Relaxed structures from a DFT study of S substituting for Al at the metastable form of the coincidence interface of IrAl(110) with O-terminated α-quartz SiO2(0001)

They can include metastable forms and reference structures, such as a clean host or a free molecule. Learned potentials proposed many of the starting structures, and made any amorphous part.

A slab (Al62Ir63O72SSi30), relaxed in r2SCAN with the first 38 atoms held:
228
Lattice="0 8.4671 0 -14.9678 0 0 0 0 36.99" pbc="T T F"
Si -12.256 1.557 15.006
Si -9.775 5.786 15.06
Si -14.774 5.717 15.226
Si -7.332 1.705 15.258
Si -2.222 1.683 15.301
Si -4.748 5.97 15.283
O -13.635 0.93 15.491
O -1.036 4.882 15.821
O -11.019 5.281 15.92
O -5.954 1.797 16.132
O -8.52 5.962 16.1
O -3.39 6.124 16.163
O -8.517 1.455 16.341
O -11.308 1.643 16.339
O -3.344 1.231 16.429
O -0.981 1.627 16.401
O -5.862 5.511 16.428
O -13.757 5.891 16.5
Al -14.227 0.885 17.113
Al -2.142 5.131 17.144
Al -4.931 0.855 17.307
Al -7.631 5.021 17.32
Al -10.831 0.613 17.726
Al -10.921 5.033 17.654
Al -1.972 0.691 17.846
Al -7.91 0.736 17.88
Al -13.835 4.81 17.919
Ir -12.252 2.88 18.032
Al -4.904 4.964 17.968
Ir -9.26 7.102 18.038
Ir -6.34 2.924 18.108
Ir -0.523 2.973 18.095
Ir -9.247 3.054 18.079
Ir -3.344 3.057 18.126
Ir -12.515 7.248 18.087
Ir -3.443 7.165 18.106
Ir -0.326 7.245 18.101
Ir -6.288 7.28 18.102
O -8.825 2.95 6.509
O -11.393 7.229 6.537
O -6.11 7.23 6.504
O -13.981 2.892 6.641
O -3.605 3.049 6.626
O -1.386 7.301 6.616
O -4.645 2.225 7.547
O -7.114 6.48 7.524
O -9.7 2.215 7.65
O -12.214 6.388 7.644
O -2.3 6.429 7.621
O -14.85 2.11 7.752
Si -8.729 3.462 8.04
Si -11.305 7.661 8.093
Si -6.169 7.694 8.051
Si -13.901 3.359 8.188
Si -3.754 3.424 8.191
Si -1.387 7.648 8.195
O -6.809 0.612 8.501
O -9.347 4.847 8.514
O -12.013 0.505 8.65
O -14.56 4.717 8.694
O -4.458 4.766 8.685
O -2.091 0.484 8.782
O -7.456 3.128 8.976
O -9.994 7.358 8.988
O -12.624 3.03 9.115
O -5.001 7.324 9.102
O -0.148 7.266 9.154
O -2.622 3.028 9.271
Si -6.962 1.737 9.64
Si -9.467 5.978 9.653
Si -12.072 1.657 9.775
Si -14.563 5.89 9.799
Si -4.51 5.941 9.781
Si -2.113 1.629 9.91
O -10.604 1.929 10.391
O -5.556 2.005 10.402
O -13.078 6.161 10.366
O -8.034 6.237 10.365
O -3.053 6.183 10.44
O -0.651 1.86 10.549
O -8.053 1.228 10.713
O -10.538 5.473 10.753
O -13.094 1.182 10.942
O -0.587 5.446 11.011
O -5.549 5.531 10.952
O -3.147 1.18 11.081
Si -9.485 1.392 11.43
Si -11.977 5.677 11.451
Si -7.044 5.705 11.532
Si -4.631 1.499 11.631
Si -2.054 5.718 11.626
Si -14.516 1.445 11.66
O -9.9 8.418 12.017
O -12.432 4.272 12.089
O -7.539 4.276 12.092
O -5.274 0.186 12.31
O -2.618 4.384 12.343
O -0.014 0.109 12.437
O -9.354 2.456 12.636
O -11.878 6.802 12.603
O -14.396 2.653 12.723
O -1.998 6.885 12.738
O -4.547 2.646 12.768
O -7.026 6.762 12.761
Si -10.857 7.893 13.214
Si -13.339 3.731 13.31
Si -8.476 3.652 13.254
Si -6.182 7.95 13.445
Si -3.587 3.738 13.457
Si -1.028 7.921 13.506
O -11.646 0.684 13.802
O -9.444 4.783 13.838
O -14.136 4.961 13.961
O -7.189 0.518 14.16
O -1.986 0.582 14.169
O -4.54 4.838 14.159
O -12.412 3.055 14.429
O -9.993 7.245 14.399
O -7.553 3.095 14.464
O -2.668 3.043 14.6
O -5.19 7.35 14.589
O -0.245 7.177 14.692
Ir -9.372 0.668 20.048
Al -13.835 2.768 19.975
Al -10.836 2.795 20.02
Ir -12.358 4.907 20.046
Al -10.863 7.021 19.957
Al -1.87 7.024 20.026
Ir -12.336 0.678 20.075
Ir -6.378 0.693 20.112
Ir -3.385 0.685 20.084
Ir -0.398 0.717 20.092
Al -7.859 2.806 20.063
Al -4.868 2.784 20.082
Al -1.898 2.817 20.116
Ir -9.376 4.923 20.074
Ir -6.381 4.92 20.094
Ir -3.369 4.941 20.133
Ir -0.375 4.911 20.077
Al -13.871 7.045 20.096
Al -7.859 7.016 20.055
Al -4.876 7.048 20.11
Al -13.839 0.694 22.131
Al -10.875 0.684 22.13
Al -7.875 0.686 22.143
Al -1.889 0.692 22.139
Al -13.861 4.913 22.117
Al -10.853 4.919 22.116
Al -7.89 4.922 22.14
Al -4.878 4.924 22.148
Al -4.876 0.688 22.168
Ir -12.356 2.805 22.167
Ir -9.369 2.783 22.177
Ir -6.373 2.802 22.209
Ir -3.389 2.801 22.214
Ir -0.373 2.793 22.198
Al -1.865 4.923 22.162
Ir -12.35 7.016 22.167
Ir -9.378 7.043 22.179
Ir -6.383 7.03 22.203
Ir -3.369 7.036 22.212
Ir -0.391 7.045 22.185
Ir -12.352 4.905 24.248
Ir -12.352 0.677 24.261
Ir -9.369 0.685 24.286
Ir -6.387 0.676 24.288
Ir -3.378 0.679 24.288
Ir -0.378 0.674 24.272
Al -13.85 2.793 24.302
Al -10.86 2.791 24.292
Al -7.866 2.798 24.282
Al -4.88 2.795 24.341
Al -1.874 2.795 24.295
Ir -9.376 4.913 24.255
Ir -6.378 4.918 24.274
Ir -3.38 4.906 24.279
Ir -0.373 4.912 24.27
Al -13.851 7.03 24.262
Al -10.869 7.038 24.288
Al -7.894 7.04 24.294
Al -4.87 7.035 24.289
Al -1.868 7.03 24.317
Ir -12.383 7.043 26.346
Al -13.856 0.693 26.392
Al -4.919 0.701 26.403
Al -1.849 0.669 26.386
Ir -12.335 2.774 26.36
Ir -9.319 2.841 26.365
Ir -6.391 2.828 26.401
Ir -3.352 2.788 26.41
Ir -0.401 2.808 26.394
Al -13.812 4.899 26.383
Al -10.892 4.923 26.389
Al -4.865 4.917 26.397
Al -1.891 4.927 26.383
Al -7.876 4.954 26.37
Ir -9.399 7.038 26.372
Ir -6.371 7.041 26.365
Ir -3.394 7.041 26.365
Ir -0.336 7.015 26.382
Al -10.85 0.689 26.452
Al -7.881 0.69 26.45
Ir -3.406 0.597 28.407
Ir -0.4 0.628 28.445
Ir -6.479 4.932 28.441
Ir -0.356 4.929 28.408
Ir -9.303 5.026 28.425
Ir -3.35 5.006 28.436
Ir -6.313 0.67 28.549
Ir -12.362 0.819 28.496
Ir -12.383 4.735 28.454
Al -1.823 7.027 28.55
Ir -9.421 0.496 28.568
Al -13.977 2.751 28.626
Al -10.712 2.839 28.575
Al -4.815 2.883 28.562
Al -11.073 6.909 28.578
Al -4.923 6.937 28.574
Al -7.812 7.085 28.575
Ir -8.02 2.643 28.84
Ir -13.758 7.082 28.804
Ir -1.9 2.773 28.853
S -7.914 4.376 30.207
Al -10.966 0.611 30.444
Al -1.982 0.968 30.421
Al -1.876 4.596 30.377
Al -13.8 5.346 30.404
Al -4.792 0.633 30.502

A slab (Al62Ir63O72SSi30), relaxed in r2SCAN with the first 38 atoms held:
228
Lattice="0 8.4671 0 -14.9678 0 0 0 0 36.99" pbc="T T F"
Si -12.256 1.557 15.006
Si -9.775 5.786 15.06
Si -14.774 5.717 15.226
Si -7.332 1.705 15.258
Si -2.222 1.683 15.301
Si -4.748 5.97 15.283
O -13.635 0.93 15.491
O -1.036 4.882 15.821
O -11.019 5.281 15.92
O -5.954 1.797 16.132
O -8.52 5.962 16.1
O -3.39 6.124 16.163
O -8.517 1.455 16.341
O -11.308 1.643 16.339
O -3.344 1.231 16.429
O -0.981 1.627 16.401
O -5.862 5.511 16.428
O -13.757 5.891 16.5
Al -14.227 0.885 17.113
Al -2.142 5.131 17.144
Al -4.931 0.855 17.307
Al -7.631 5.021 17.32
Al -10.831 0.613 17.726
Al -10.921 5.033 17.654
Al -1.972 0.691 17.846
Al -7.91 0.736 17.88
Al -13.835 4.81 17.919
Ir -12.252 2.88 18.032
Al -4.904 4.964 17.968
Ir -9.26 7.102 18.038
Ir -6.34 2.924 18.108
Ir -0.523 2.973 18.095
Ir -9.247 3.054 18.079
Ir -3.344 3.057 18.126
Ir -12.515 7.248 18.087
Ir -3.443 7.165 18.106
Ir -0.326 7.245 18.101
Ir -6.288 7.28 18.102
O -8.824 2.952 6.513
O -11.393 7.23 6.541
O -6.108 7.231 6.508
O -13.98 2.893 6.645
O -3.601 3.051 6.629
O -1.386 7.301 6.62
O -4.642 2.228 7.548
O -7.115 6.483 7.526
O -12.213 6.388 7.648
O -2.3 6.429 7.624
O -9.701 2.216 7.653
O -14.851 2.111 7.755
Si -8.729 3.463 8.044
Si -11.305 7.662 8.097
Si -6.169 7.696 8.054
Si -13.902 3.359 8.192
Si -3.753 3.426 8.194
Si -1.389 7.648 8.199
O -6.807 0.616 8.502
O -9.348 4.849 8.517
O -12.015 0.506 8.655
O -14.561 4.718 8.696
O -4.459 4.766 8.689
O -2.093 0.484 8.785
O -7.457 3.129 8.981
O -9.994 7.36 8.992
O -12.626 3.031 9.12
O -5.003 7.324 9.107
O -0.151 7.267 9.159
O -2.622 3.029 9.275
Si -6.962 1.738 9.643
Si -9.467 5.979 9.657
Si -12.072 1.657 9.779
Si -14.564 5.89 9.803
Si -4.51 5.942 9.785
Si -2.114 1.629 9.914
O -10.604 1.93 10.393
O -5.557 2.006 10.406
O -13.079 6.162 10.368
O -8.034 6.237 10.368
O -3.053 6.183 10.443
O -0.651 1.858 10.551
O -8.054 1.227 10.715
O -10.539 5.473 10.757
O -13.094 1.182 10.947
O -0.587 5.445 11.015
O -5.549 5.531 10.957
O -3.147 1.18 11.085
Si -9.485 1.391 11.432
Si -11.978 5.677 11.454
Si -7.044 5.704 11.535
Si -4.632 1.498 11.634
Si -2.055 5.717 11.629
Si -14.516 1.444 11.663
O -9.903 8.415 12.017
O -12.433 4.27 12.089
O -7.54 4.274 12.092
O -5.275 0.184 12.31
O -2.62 4.382 12.343
O -0.015 0.108 12.438
O -9.353 2.453 12.64
O -11.88 6.8 12.607
O -14.398 2.653 12.727
O -1.999 6.883 12.742
O -4.548 2.643 12.774
O -7.027 6.759 12.766
Si -10.858 7.892 13.216
Si -13.34 3.731 13.311
Si -8.477 3.651 13.255
Si -6.182 7.949 13.447
Si -3.588 3.737 13.458
Si -1.029 7.92 13.508
O -11.646 0.684 13.802
O -9.445 4.783 13.837
O -14.136 4.962 13.961
O -7.19 0.519 14.16
O -1.987 0.582 14.169
O -4.541 4.838 14.159
O -12.413 3.056 14.43
O -9.993 7.246 14.4
O -7.552 3.096 14.465
O -2.668 3.044 14.602
O -5.19 7.351 14.591
O -0.246 7.178 14.695
Ir -9.373 0.668 20.042
Al -13.837 2.765 19.976
Al -10.836 2.793 20.019
Ir -12.36 4.904 20.044
Al -10.863 7.018 19.956
Al -1.872 7.023 20.029
Ir -12.34 0.675 20.074
Ir -6.376 0.693 20.108
Ir -3.385 0.684 20.088
Ir -0.401 0.715 20.095
Al -7.857 2.805 20.062
Al -4.867 2.783 20.084
Al -1.9 2.815 20.118
Ir -9.374 4.921 20.07
Ir -6.379 4.919 20.09
Ir -3.37 4.939 20.136
Ir -0.379 4.91 20.079
Al -13.873 7.043 20.098
Al -7.858 7.014 20.053
Al -4.875 7.047 20.111
Al -13.848 0.689 22.133
Al -10.872 0.677 22.12
Al -7.872 0.682 22.139
Al -1.893 0.691 22.146
Al -13.864 4.908 22.118
Al -10.851 4.914 22.112
Al -7.886 4.919 22.138
Al -4.876 0.688 22.17
Ir -12.359 2.799 22.162
Ir -9.367 2.779 22.169
Ir -6.372 2.8 22.206
Ir -3.39 2.801 22.222
Ir -0.38 2.79 22.204
Al -4.881 4.922 22.152
Al -1.87 4.92 22.168
Ir -12.353 7.011 22.164
Ir -9.375 7.037 22.168
Ir -6.38 7.03 22.198
Ir -3.37 7.035 22.22
Ir -0.396 7.04 22.191
Ir -12.351 0.665 24.245
Ir -12.354 4.895 24.242
Ir -9.372 4.902 24.247
Ir -9.368 0.668 24.265
Ir -6.378 0.671 24.28
Ir -3.382 0.679 24.301
Ir -0.391 0.668 24.284
Al -13.855 2.785 24.297
Al -10.859 2.782 24.276
Al -7.856 2.79 24.284
Al -1.889 2.79 24.313
Ir -6.376 4.915 24.268
Ir -3.382 4.91 24.29
Ir -0.377 4.906 24.275
Al -13.855 7.022 24.262
Al -10.861 7.024 24.278
Al -7.888 7.029 24.293
Al -4.879 7.031 24.305
Al -1.873 7.032 24.333
Al -4.883 2.794 24.351
Ir -12.337 2.761 26.348
Ir -9.332 2.78 26.341
Ir -12.372 7.026 26.334
Al -13.834 0.679 26.354
Al -10.852 0.67 26.424
Al -7.864 0.673 26.422
Al -4.913 0.692 26.43
Al -1.906 0.678 26.448
Ir -6.395 2.806 26.412
Ir -3.379 2.794 26.447
Ir -0.411 2.795 26.397
Al -13.812 4.891 26.378
Al -10.871 4.895 26.368
Al -7.88 4.919 26.372
Al -4.885 4.917 26.4
Al -1.893 4.925 26.379
Ir -9.398 7.024 26.366
Ir -6.389 7.027 26.36
Ir -3.388 7.049 26.384
Ir -0.333 7.012 26.392
Ir -0.319 0.633 28.405
Ir -12.365 4.733 28.436
Ir -6.434 4.935 28.416
Ir -0.359 4.918 28.404
Ir -9.357 4.97 28.393
Ir -3.33 5.003 28.438
Ir -9.39 0.536 28.504
Ir -6.366 0.508 28.488
Ir -3.48 0.518 28.546
Ir -12.344 0.79 28.481
Al -13.922 2.759 28.591
Al -10.69 2.822 28.566
Al -11.032 6.917 28.564
Al -7.878 7.01 28.63
Al -1.819 7.036 28.562
Al -4.845 2.977 28.677
Al -4.921 6.901 28.658
Ir -7.947 2.693 28.805
Ir -1.877 2.739 28.809
Ir -13.731 7.05 28.791
S -5.053 1.384 30.25
Al -7.909 4.476 30.349
Al -10.881 0.618 30.396
Al -1.77 0.947 30.362
Al -1.867 4.541 30.364
Al -13.796 5.311 30.395
